Relaxed crystal structures

Sb6O8S (R-3), relaxed in HSE06:
{"group": "R-3", "cell": {"a": 6.743, "c": 20.038}, "sites": [["Sb", "18f", -0.01, 0.3144, 0.4311], ["O", "6c", 0, 0, 0.4248], ["O", "18f", 0.0721, 0.6419, 0.8041], ["S", "3a", 0, 0, 0]]}

Sb6O8Se (R-3), relaxed in HSE06:
{"group": "R-3", "cell": {"a": 6.754, "c": 20.969}, "sites": [["Sb", "18f", -0.0078, 0.3142, 0.4343], ["O", "6c", 0, 0, 0.4281], ["O", "18f", 0.0715, 0.6406, 0.8051], ["Se", "3a", 0, 0, 0]]}

Bi6O8Se (R-3), relaxed in HSE06:
{"group": "R-3", "cell": {"a": 6.981, "c": 21.614}, "sites": [["Bi", "18f", -0.0073, 0.3137, 0.4331], ["O", "6c", 0, 0, 0.4184], ["O", "18f", 0.0599, 0.6447, 0.8025], ["Se", "3a", 0, 0, 0]]}

Bi6O8Te (R-3), relaxed in HSE06:
{"group": "R-3", "cell": {"a": 7.005, "c": 23.247}, "sites": [["Bi", "18f", -0.0055, 0.313, 0.4382], ["O", "6c", 0, 0, 0.4272], ["O", "18f", 0.062, 0.6447, 0.8044], ["Te", "3a", 0, 0, 0]]}

Sb6O8Te (R-3), relaxed in HSE06:
{"group": "R-3", "cell": {"a": 6.768, "c": 22.608}, "sites": [["Sb", "18f", -0.0054, 0.3136, 0.4392], ["O", "6c", 0, 0, 0.4337], ["O", "18f", 0.0709, 0.6391, 0.8068], ["Te", "3a", 0, 0, 0]]}
